Relaxed surfaces of BeAsAlTe (R3m)

Miller indices refer to the conventional cell with roughly a = 4.0 Å, c = 19.6 Å. A slab's termination, or an adsorbate's site, needn't be the most stable one. Unless it was free, the lattice is the bulk crystal's, which may come from another functional.

A (11-20) slab (7 Al, 7 As, 7 Be and 7 Te atoms), relaxed in r2SCAN:
28
Lattice="6.9468 0 0 -2.3199 6.5549 0 0 0 26.3035" pbc="T T F"
As 2.243 0.694 6.915
Te 4.65 4.106 6.983
Al 2.384 2.957 7.634
Be -1.993 6.43 7.577
Al 3.208 0.004 9.044
Te 5.754 0.871 9.14
Be 5.758 3.333 9.074
As 0.915 4.103 9.152
As 2.126 0.8 11.123
Te 4.584 4.14 11.13
Be 0.009 0.061 11.154
Al 2.05 3.249 11.166
Te 5.762 0.867 13.152
Be 5.762 3.335 13.152
As 0.92 4.095 13.152
Al 0.909 6.542 13.152
Be 0.009 0.061 15.149
Al 2.05 3.249 15.137
As 2.126 0.8 15.181
Te 4.584 4.14 15.174
Te 5.754 0.871 17.163
Be 5.758 3.333 17.23
As 0.915 4.103 17.151
Al 3.208 0.004 17.26
Al 2.384 2.957 18.67
Be -1.993 6.43 18.727
Te 4.65 4.106 19.32
As 2.243 0.694 19.389

A (01-18) slab (7 Al, 7 As, 7 Be and 7 Te atoms), relaxed in r2SCAN with the first 12 atoms held:
28
Lattice="4.0145 0 0 0 11.3507 0 0 0 26.5042" pbc="T T F"
Al 0 11.222 11.142
As 2.007 9.826 11.174
Te 2.007 4.257 11.324
Be 0 5.694 11.351
Al 2.007 8.382 13.148
As 0 6.986 13.18
Te 0 1.417 13.33
Be 2.007 2.855 13.357
As 2.007 4.147 15.186
Al 0 5.543 15.153
Te 2.007 9.928 15.336
Be 0 0.015 15.363
As 2.007 4.022 7.002
Te 2.007 9.84 7.143
Al 0 5.144 7.679
Be 0 10.994 7.753
Al 2.007 2.701 9.09
As 0 1.32 9.162
Te 0 7.154 9.34
Be 2.007 8.619 9.27
As 0 1.318 17.19
Al 2.007 2.699 17.181
Te 0 7.121 17.334
Be 2.007 8.592 17.481
Be 0 5.278 18.82
Al 0 10.829 18.783
As 2.007 9.686 19.428
Te 2.007 4.149 19.452

A (01-15) slab (6 Al, 6 As, 6 Be and 6 Te atoms), relaxed in r2SCAN with the first 8 atoms held:
24
Lattice="4.0145 0 0 2.0072 8.7442 0 0 0 28.7625" pbc="T T F"
Be 2.007 4.177 12.337
Te 4.014 2.771 12.641
Al 4.014 7.205 13.47
As 2.007 5.854 13.821
Be 4.014 1.873 14.941
Te 2.007 0.467 15.245
Al 2.007 4.901 16.073
As 4.014 3.55 16.425
Te 4.014 7.215 7.22
Be 2.007 8.447 7.58
As 4.014 1.679 8.536
Al 2.007 2.965 8.61
Be 4.014 6.538 9.596
Te 2.007 5.132 10.024
Al 4.014 0.766 10.915
As 4.014 8.138 11.163
Be 4.014 8.269 17.556
Te 2.007 6.869 17.85
Al 4.014 2.667 18.766
As 2.007 1.265 18.956
Be 2.007 5.906 20.276
Te 4.014 4.507 20.608
Al 4.014 8.577 20.925
As 2.007 7.595 21.773
